Relaxed structures: Fm-3m DyH2(111) on P63/mmc BN(0001)

4 cells of DyH2(111) on 9 of BN(0001), with [1-10] along [11-20]; the film is strained by +2.7% and +2.7% in the plane and −0.7% along its normal. The learned potential PET-MAD placed the film on the substrate, for up to three pairs of terminations. DFT then relaxed up to 6 Å on each side of the interface, with the rest of the substrate held and the rest of the film rigid, and the same atoms of each slab alone.

The interface (54 B, 16 Dy, 32 H and 54 N atoms), relaxed in r2SCAN+rVV10:
156
Lattice="7.5069 0 0 -3.7534 6.5011 0 0 0 43.2" pbc="T T F"
N 1.268 0.723 6.541
N 3.77 0.723 6.541
N 6.272 0.723 6.541
B 0.017 1.445 6.542
B 2.519 1.445 6.542
B 5.021 1.445 6.542
N 0.016 2.89 6.541
N 2.519 2.89 6.541
N 5.021 2.89 6.541
B -1.234 3.612 6.542
B 1.268 3.612 6.542
B 3.77 3.612 6.542
N -1.235 5.057 6.541
N 1.268 5.057 6.541
N 3.77 5.057 6.541
B -2.486 5.779 6.542
B 0.017 5.779 6.542
B 2.519 5.779 6.542
B 1.242 0.713 9.865
B 3.744 0.713 9.865
B 6.246 0.713 9.865
N -0.01 1.436 9.864
N 2.493 1.436 9.864
N 4.995 1.436 9.864
B -0.01 2.88 9.865
B 2.493 2.88 9.865
B 4.995 2.88 9.865
N -1.261 3.603 9.864
N 1.241 3.603 9.864
N 3.744 3.603 9.864
B -1.261 5.047 9.865
B 1.242 5.047 9.865
B 3.744 5.047 9.865
N -2.512 5.77 9.864
N -0.01 5.77 9.864
N 2.492 5.77 9.864
N 1.251 0.722 13.233
N 3.753 0.722 13.233
N 6.256 0.722 13.233
B 0 1.445 13.233
B 2.502 1.445 13.233
B 5.005 1.445 13.233
N 0 2.889 13.233
N 2.502 2.889 13.233
N 5.005 2.889 13.233
B -1.251 3.612 13.233
B 1.251 3.612 13.233
B 3.753 3.612 13.233
N -1.251 5.056 13.233
N 1.251 5.056 13.233
N 3.753 5.056 13.233
B -2.502 5.779 13.233
B 0 5.779 13.233
B 2.502 5.779 13.233
B 1.251 0.722 16.469
B 3.753 0.722 16.469
B 6.256 0.722 16.469
N 0 1.445 16.469
N 2.502 1.445 16.469
N 5.005 1.445 16.469
B 0 2.889 16.469
B 2.502 2.889 16.469
B 5.005 2.889 16.469
N -1.251 3.612 16.469
N 1.251 3.612 16.469
N 3.753 3.612 16.469
B -1.251 5.056 16.469
B 1.251 5.056 16.469
B 3.753 5.056 16.469
N -2.502 5.779 16.469
N 0 5.779 16.469
N 2.502 5.779 16.469
N 1.28 0.707 19.785
N 3.782 0.707 19.785
N 6.284 0.708 19.785
B 0.029 1.429 19.787
B 2.531 1.43 19.786
B 5.033 1.43 19.786
N 0.028 2.874 19.789
N 2.53 2.875 19.786
N 5.032 2.875 19.785
B -1.223 3.596 19.788
B 1.279 3.596 19.788
B 3.781 3.597 19.786
N -1.223 5.04 19.789
N 1.279 5.041 19.789
N 3.781 5.042 19.785
B -2.474 5.763 19.786
B 0.028 5.764 19.787
B 2.53 5.764 19.786
B 1.293 0.694 23.109
B 3.794 0.696 23.078
B 6.293 0.694 23.113
N 0.04 1.414 23.128
N 2.543 1.415 23.052
N 5.044 1.417 23.06
B 2.545 2.858 23.075
B 5.042 2.86 23.08
N 3.793 3.583 23.053
B 3.792 5.026 23.11
N -2.463 5.75 23.127
N 2.541 5.75 23.128
B 0.04 2.858 23.154
N -1.213 3.582 23.157
N 1.293 3.581 23.153
B -1.213 5.028 23.154
B 1.291 5.027 23.153
N 0.039 5.752 23.155
H 1.921 1.059 26.048
H 5.687 1.059 26.049
H 3.803 4.319 26.047
H 0.05 4.312 26.055
Dy -1.826 3.23 26.918
Dy 1.924 3.231 26.919
Dy -3.704 6.48 26.92
Dy 0.05 6.479 26.916
H 0.05 2.146 27.499
H 3.803 2.146 27.492
H -1.826 5.396 27.498
H 1.926 5.396 27.498
H -1.827 3.229 29.067
H 1.926 3.229 29.068
H -3.704 6.48 29.07
H 0.049 6.48 29.066
Dy 0.05 2.146 29.764
Dy 3.803 2.145 29.762
Dy -1.826 5.396 29.764
Dy 1.926 5.396 29.764
H 1.924 1.063 30.508
H 5.678 1.063 30.509
H 0.048 4.314 30.508
H 3.801 4.314 30.508
H 0.048 2.148 31.998
H 3.801 2.148 31.998
H -1.829 5.398 31.998
H 1.924 5.398 31.998
Dy 1.926 1.062 32.721
Dy 5.679 1.062 32.721
Dy 0.049 4.312 32.721
Dy 3.803 4.312 32.721
H -1.829 3.231 33.466
H 1.924 3.231 33.466
H -3.706 6.481 33.466
H 0.047 6.481 33.466
H 1.92 1.063 35.019
H 5.673 1.063 35.019
H 0.043 4.313 35.019
H 3.797 4.313 35.019
Dy -1.828 3.228 35.654
Dy 1.925 3.228 35.654
Dy -3.705 6.479 35.654
Dy 0.049 6.479 35.654
H 0.051 2.153 36.555
H 3.804 2.153 36.555
H -1.826 5.404 36.555
H 1.927 5.404 36.555

The strained slab of Fm-3m DyH2(111) alone (16 Dy and 32 H atoms), relaxed in r2SCAN+rVV10:
48
Lattice="7.5069 0 0 -3.7534 6.5011 0 0 0 24" pbc="T T F"
H 1.922 1.058 6.768
H 5.675 1.058 6.768
H 0.045 4.308 6.768
H 3.798 4.308 6.768
Dy -1.833 3.225 7.68
Dy 1.92 3.225 7.68
Dy -3.71 6.476 7.68
Dy 0.044 6.476 7.68
H 0.044 2.141 8.251
H 3.798 2.141 8.251
H -1.833 5.392 8.251
H 1.921 5.392 8.251
H -1.835 3.225 9.827
H 1.919 3.225 9.827
H -3.711 6.475 9.827
H 0.042 6.475 9.827
Dy 0.042 2.141 10.524
Dy 3.796 2.141 10.524
Dy -1.835 5.391 10.524
Dy 1.919 5.391 10.524
H 1.916 1.059 11.27
H 5.67 1.059 11.27
H 0.04 4.309 11.27
H 3.793 4.309 11.27
H 0.038 2.143 12.762
H 3.791 2.143 12.762
H -1.839 5.394 12.762
H 1.914 5.394 12.762
Dy 1.916 1.057 13.485
Dy 5.669 1.057 13.485
Dy 0.039 4.307 13.485
Dy 3.792 4.307 13.485
H -1.84 3.226 14.23
H 1.914 3.226 14.23
H -3.716 6.476 14.23
H 0.037 6.476 14.23
H 1.91 1.058 15.783
H 5.663 1.058 15.783
H 0.033 4.308 15.783
H 3.787 4.308 15.783
Dy -1.838 3.223 16.417
Dy 1.915 3.223 16.417
Dy -3.715 6.474 16.417
Dy 0.038 6.474 16.417
H 0.04 2.148 17.319
H 3.794 2.148 17.319
H -1.836 5.399 17.319
H 1.917 5.399 17.319
